Relaxed point defects in Ag5IF4 (C2/m)

Each is one defect in a periodic cell, named by the atoms that it adds and removes. Nearby atoms may have rearranged, and its site needn't be the most stable one. Unless it was free, the lattice is the bulk crystal's, which may come from another functional.

One F vacancy (Ag25F19I5, charge -1), relaxed in r2SCAN:
49
Lattice="-5.2369 0 -8.1823 -4.4816 0 8.6233 -4.8593 10.1146 0.2205" pbc="T T T"
F -6.577 2.037 -7.351
Ag -7.718 4.208 -6.695
F -4.891 0.12 -5.998
Ag -5.597 2.161 -5.03
Ag -10.348 8.032 -4.812
I -7.433 4.044 -3.764
I -7.596 8.131 -3.849
Ag -4.51 4.113 -2.939
Ag -9.432 6.083 -2.665
Ag -9.487 10.076 -2.575
F -5.478 6.135 -1.963
F -5.136 2.078 -1.875
F -10.282 3.998 -1.735
Ag -2.25 2.188 -1.355
F -10.138 8.068 -1.436
Ag -6.815 3.882 -0.982
Ag -7.016 7.956 -0.957
F -3.082 0 -0.755
F -8.413 2.007 -0.652
F -3.386 4.203 -0.732
Ag -11.701 6.207 -0.719
F -8.183 5.918 -0.577
Ag -11.871 10.008 -0.606
Ag -4.993 10.1 0.116
Ag -4.895 6.055 0.161
Ag -5.021 1.437 0.344
Ag -9.658 4.053 0.38
Ag -9.788 8.747 0.76
F -6.542 3.645 1.277
F -6.246 8.201 1.288
Ag -7.493 1.407 1.523
F -11.468 6.457 1.544
Ag -2.652 0.141 1.604
Ag -7.363 5.872 1.704
Ag -12.305 8.682 1.87
F -3.934 2.419 2.123
F -4.481 5.92 2.304
F -8.86 7.541 2.419
F -9.254 4.161 2.534
Ag -5.338 0.128 2.867
Ag -5.222 3.966 3.392
Ag -10.172 6.08 3.646
I -7.13 1.999 4.444
I -7.158 10.11 4.598
I -7.043 6.063 4.67
Ag -4.285 1.975 5.369
Ag -9.085 8.064 5.557
F -9.914 10.039 6.536
F -8.101 8.068 7.885

One Ag vacancy (Ag24F20I5, charge -1), loosely relaxed in r2SCAN:
49
Lattice="-5.2369 0 -8.1823 -4.4816 0 8.6233 -4.8593 10.1146 0.2205" pbc="T T T"
F -6.533 2.01 -7.359
F -4.891 0.001 -5.723
Ag -5.649 2.07 -4.931
Ag -10.514 8.056 -4.702
I -7.493 4.043 -3.939
I -7.47 8.09 -3.936
Ag -4.5 4.028 -3.041
Ag -9.351 6.097 -2.82
F -5.462 2.08 -2.042
F -5.319 5.986 -1.888
F -10.322 8.042 -1.821
F -10.172 4.134 -1.686
Ag -2.279 1.869 -1.356
Ag -6.969 4.054 -1.097
Ag -7.137 8.248 -1.134
Ag -6.716 0.004 -0.971
Ag -11.82 6.071 -0.867
F -3.303 4.014 -0.836
F -8.206 1.985 -0.617
F -8.17 6.108 -0.602
F -13.066 8.137 -0.396
F -3.446 0 -0.344
Ag -4.959 2.054 0.062
Ag -4.788 6.014 0.242
Ag -9.819 8.067 0.287
Ag -9.661 4.108 0.45
Ag -9.462 0.007 0.658
F -6.152 8.114 1.042
F -6.355 4.101 1.206
F -6.497 0.006 1.377
Ag -2.707 3.94 1.433
F -11.223 6.019 1.437
Ag -7.697 2.122 1.674
Ag -7.551 6.181 1.666
Ag -2.477 0.004 1.766
Ag -12.558 8.004 1.896
F -4.259 2.024 2.13
F -4.354 6.041 2.394
F -9.117 8.095 2.352
F -9.206 4.085 2.597
Ag -5.085 0.002 3.335
Ag -5.159 3.959 3.386
Ag -10.012 6.157 3.606
I -2.389 0.003 4.541
I -7.089 2.024 4.458
I -7.123 6.074 4.481
Ag -4.311 2.003 5.523
Ag -9.171 8.113 5.747
F -5.16 0.004 6.77

One interstitial F atom (Ag25F21I5, charge -1), relaxed in r2SCAN:
51
Lattice="-5.2369 0 -8.1823 -4.4816 0 8.6233 -4.8593 10.1146 0.2205" pbc="T T T"
F -6.496 1.982 -7.299
Ag -7.47 3.942 -6.205
F -9.532 9.948 -5.942
Ag -5.56 1.939 -5.075
Ag -10.478 8.072 -4.765
F -5.042 3.872 -4.036
I -7.449 7.989 -3.952
I -7.935 4.145 -3.476
Ag -9.292 10.066 -2.933
Ag -9.599 6.24 -2.559
Ag -4.101 3.905 -2.087
F -5.504 1.666 -1.927
F -5.396 6.071 -1.781
F -10.342 8.349 -1.624
Ag -2.259 1.848 -1.314
Ag -7.18 0.038 -1.175
Ag -6.877 7.973 -1.143
Ag -6.856 4.106 -0.957
F -8.402 2.092 -0.664
Ag -11.85 6.131 -0.717
F -8.146 9.971 -0.698
F -8.323 6.15 -0.483
F -3.236 4.137 -0.074
Ag -4.885 2.047 0.128
Ag -9.885 4.193 0.104
Ag -4.926 10.089 0.114
Ag -4.78 6.171 0.338
Ag -9.705 8.124 0.484
F -6.265 0.104 1.066
F -6.22 4.001 1.195
F -6.387 8.172 1.17
Ag -2.843 0.075 1.34
Ag -7.868 2.095 1.547
F -11.308 6.198 1.503
Ag -7.429 6.137 1.785
Ag -12.462 8.244 1.847
F -8.955 4.364 2.033
F -4.074 2.156 2.163
F -4.406 6.076 2.472
F -9.17 7.957 2.609
Ag -5.24 4.001 3.361
Ag -9.956 10.111 3.427
Ag -10.088 5.914 3.63
I -2.243 0.043 4.096
I -7.059 1.869 4.195
I -7.105 6.109 4.692
Ag -4.298 1.933 5.31
Ag -9.087 8.039 5.518
F -5.674 3.701 6.459
F -9.889 10.066 6.569
F -7.967 8.123 7.751

One interstitial Ag atom (Ag26F20I5, charge +1), loosely relaxed in r2SCAN:
51
Lattice="-5.2369 0 -8.1823 -4.4816 0 8.6233 -4.8593 10.1146 0.2205" pbc="T T T"
Ag -7.747 4.411 -6.86
Ag -8.307 8.04 -6.638
F -4.898 0.072 -5.917
Ag -5.325 2.175 -4.972
Ag -10.415 8.032 -4.708
I -7.572 8.205 -3.827
I -7.345 4.414 -3.722
I -12.375 10.073 -3.506
Ag -4.433 4.268 -2.98
Ag -9.491 10.047 -2.754
Ag -9.443 6.133 -2.67
F -5.331 2.142 -2.432
F -5.483 6.215 -1.886
F -10.309 4.089 -1.72
F -10.348 8.031 -1.556
Ag -2.078 2.047 -1.266
Ag -6.856 4.098 -0.961
Ag -7.011 8.12 -0.959
F -3.435 0.097 -0.88
F -3.468 3.963 -0.783
Ag -11.827 6.08 -0.751
Ag -11.845 10.024 -0.756
F -8.246 2.09 -0.575
F -8.251 6.048 -0.529
Ag -5.064 1.971 -0.276
Ag -4.866 6.012 0.221
Ag -9.72 4.032 0.363
Ag -9.617 8.218 0.511
Ag -9.655 0.075 0.557
F -1.599 2.094 1.071
F -6.297 4.044 1.278
F -6.188 7.923 1.29
F -11.049 6.419 1.508
F -11.474 9.922 1.472
Ag -7.527 2 1.65
Ag -7.416 9.946 1.581
Ag -7.687 6.044 1.732
F -4.533 1.485 1.763
F -4.2 5.898 2.359
F -9.282 4.159 2.484
F -9.01 8.319 2.627
Ag -2.969 2.313 3.063
Ag -5.17 4.093 3.44
Ag -9.931 6.295 3.627
Ag -10.19 10.069 3.659
I -6.935 2.104 4.44
I -7.105 6.129 4.544
Ag -4.195 1.999 5.563
Ag -9.141 8.193 5.717
F -5.092 0.033 6.685
F -7.954 8.029 7.843

I in place of one Ag atom (Ag24F20I6, charge -2), relaxed in r2SCAN:
50
Lattice="-5.2369 0 -8.1823 -4.4816 0 8.6233 -4.8593 10.1146 0.2205" pbc="T T T"
I -9.811 10.093 -7.487
Ag -5.686 1.998 -5.232
Ag -10.566 8.107 -5.002
F -9.783 10.109 -4.294
I -7.419 3.964 -4.033
I -7.454 7.945 -4.006
Ag -4.595 3.851 -3.126
Ag -9.459 6.258 -2.91
Ag -8.779 10.105 -2.258
F -5.392 5.9 -2.089
F -5.358 1.861 -1.881
F -10.211 4.185 -1.883
F -10.226 8.247 -1.635
Ag -2.103 1.906 -1.297
Ag -6.77 4.179 -1.111
Ag -6.955 8.2 -1.067
F -3.37 3.979 -1.048
Ag -11.591 5.923 -0.89
F -8.154 2.375 -0.845
F -8.24 6.139 -0.825
Ag -11.773 10.09 -0.605
F -8.246 10.106 0.049
Ag -4.905 6.154 0.069
Ag -4.842 2.062 0.241
Ag -9.738 3.941 0.28
Ag -9.681 8.017 0.484
F -1.695 2.421 0.912
F -6.583 7.693 1.152
F -6.298 3.976 1.264
Ag -3.059 4.237 1.307
Ag -7.626 2.017 1.539
Ag -7.879 5.841 1.533
F -11.167 6.084 1.48
F -10.951 10.098 1.577
Ag -12.481 8.057 1.752
Ag -2.423 0.014 1.896
F -4.323 6.081 2.232
F -4.235 2.013 2.35
F -9.155 4.021 2.445
F -9.115 8.059 2.6
Ag -5.08 4.067 3.425
Ag -9.946 6.014 3.642
Ag -9.967 10.104 3.692
I -7.064 2.155 4.399
I -7.038 6.128 4.394
I -7.385 10.096 4.907
Ag -4.33 2.02 5.452
Ag -9.2 8.06 5.672
F -10.487 10.105 6.521
F -7.799 7.689 7.559

Ag in place of one F atom (Ag26F19I5, charge +2), relaxed in r2SCAN:
50
Lattice="-5.2369 0 -8.1823 -4.4816 0 8.6233 -4.8593 10.1146 0.2205" pbc="T T T"
F -6.426 1.737 -7.193
Ag -8.928 10.113 -5.53
Ag -5.594 2.198 -4.951
Ag -10.451 7.915 -4.736
I -7.526 8.039 -3.931
I -7.574 4.076 -3.8
Ag -4.57 0.005 -2.975
Ag -4.73 4.106 -2.846
Ag -9.574 6.009 -2.632
F -5.489 1.969 -1.897
F -5.456 6.248 -1.849
F -10.333 8.141 -1.706
F -10.314 3.87 -1.642
Ag -2.048 2.054 -1.258
Ag -7.098 4.04 -1.056
F -3.256 -0.001 -0.984
Ag -6.911 8.062 -1.049
Ag -6.777 0.004 -0.938
F -3.461 3.997 -0.804
F -8.321 6.122 -0.569
F -8.27 1.843 -0.461
F -13.11 8.272 -0.259
Ag -4.908 2.012 0.189
Ag -4.84 5.995 0.242
Ag -9.778 8.1 0.386
Ag -9.711 4.119 0.453
F -6.406 4.212 1.141
F -6.036 8.387 1.194
Ag -2.631 3.797 1.449
F -11.274 5.897 1.373
F -6.497 0.007 1.495
Ag -7.804 10.112 1.532
Ag -7.645 2.319 1.691
Ag -7.474 6.315 1.678
Ag -12.508 7.803 1.897
F -4.307 2.138 2.266
F -4.365 5.937 2.382
F -9.162 7.978 2.457
F -9.225 4.174 2.591
Ag -5.262 4.028 3.438
Ag -10.109 6.088 3.649
Ag -9.891 10.112 3.596
I -6.976 10.11 4.278
I -7.158 2.071 4.492
I -7.195 6.036 4.607
Ag -4.025 1.985 5.411
Ag -8.893 8.127 5.629
F -4.974 0.004 6.206
Ag -6.701 6.074 7.35
Ag -4.438 0.002 8.505

Ag in place of one F atom (Ag26F19I5, charge +1, atomic moments summing to 0.8 μB), loosely relaxed in r2SCAN:
50
Lattice="-5.2369 0 -8.1823 -4.4816 0 8.6233 -4.8593 10.1146 0.2205" pbc="T T T"
Ag -9.89 10.106 -7.442
Ag -3.533 0.015 -5.385
Ag -5.528 1.936 -5.127
Ag -10.398 8.162 -4.884
I -7.417 3.985 -4.104
I -7.307 7.917 -3.8
Ag -4.638 4.033 -3.012
Ag -4.82 0.091 -2.873
Ag -9.356 6.062 -2.88
F -5.312 6.096 -2.089
F -10.178 4.043 -1.976
F -10.247 8.024 -1.814
F -5.497 2.116 -1.731
Ag -7.067 4.059 -1.247
Ag -2.104 1.936 -1.114
Ag -11.799 6.068 -1.007
Ag -6.969 8.156 -0.962
F -3.329 4.072 -0.924
Ag -7.034 0.068 -0.827
F -8.418 10.105 -0.683
F -8.236 6.082 -0.645
F -8.315 2.094 -0.54
F -13.001 8.055 -0.339
Ag -4.954 6.05 0.051
Ag -9.886 4.066 0.192
Ag -9.837 8.08 0.339
Ag -4.837 2.069 0.357
F -6.339 4.08 1.046
F -1.56 1.708 1.1
Ag -2.773 3.983 1.304
F -11.197 6.019 1.327
F -6.338 8.342 1.263
F -6.176 0.032 1.37
Ag -7.58 6.146 1.559
Ag -7.622 2.236 1.681
Ag -7.994 10.056 1.693
Ag -12.495 7.868 1.901
F -4.351 6.094 2.155
F -9.233 3.958 2.292
F -4.45 2.079 2.52
F -9.248 8.036 2.474
Ag -5.18 4.158 3.322
Ag -9.908 5.944 3.471
Ag -9.942 10.071 3.755
I -7.06 6.149 4.331
I -2.337 0.015 4.423
I -7.094 2.172 4.718
Ag -4.261 1.841 5.591
Ag -9.028 8.248 5.849
F -9.954 10.09 7.247

Ag in place of one I atom (Ag26F20I4, charge +2), relaxed in r2SCAN:
50
Lattice="-5.2369 0 -8.1823 -4.4816 0 8.6233 -4.8593 10.1146 0.2205" pbc="T T T"
F -4.762 0.034 -5.864
Ag -5.708 1.906 -5.002
Ag -10.388 8.112 -4.814
I -7.469 3.654 -3.866
I -7.485 7.861 -3.869
Ag -4.619 3.937 -2.835
Ag -9.156 10.096 -2.761
Ag -9.483 6.147 -2.612
F -5.351 5.989 -1.96
F -5.558 1.668 -1.922
F -10.162 4.093 -1.733
F -10.444 8.411 -1.665
Ag -2.04 2.037 -1.318
Ag -7.018 3.999 -1.056
Ag -6.899 8.048 -1.047
Ag -11.978 10.105 -0.893
F -3.365 4.036 -0.751
Ag -11.862 6.097 -0.833
F -8.306 1.945 -0.51
F -8.235 6.086 -0.521
F -8.093 10.087 -0.539
Ag -4.863 1.92 0.204
Ag -4.865 5.996 0.214
Ag -4.861 10.1 0.22
Ag -9.712 4.088 0.445
Ag -9.706 8.184 0.461
F -1.409 1.963 0.924
F -6.357 4.036 1.173
F -6.254 8.148 1.217
F -11.191 6.089 1.41
F -11.338 10.098 1.411
Ag -2.602 0.009 1.548
Ag -2.699 4.001 1.486
Ag -7.682 2.046 1.743
Ag -7.577 6.093 1.715
Ag -12.521 8.059 1.943
F -4.139 1.699 2.322
F -4.368 5.961 2.383
F -9.274 4.065 2.625
F -9.013 8.451 2.599
Ag -5.106 3.934 3.271
Ag -5.431 0.03 3.42
Ag -9.944 6.142 3.496
I -7.095 2.265 4.537
I -7.107 6.51 4.532
Ag -7.099 9.952 4.522
Ag -4.034 1.915 5.439
Ag -9.025 8.127 5.694
F -4.957 0.011 6.302
F -7.956 8.132 7.88
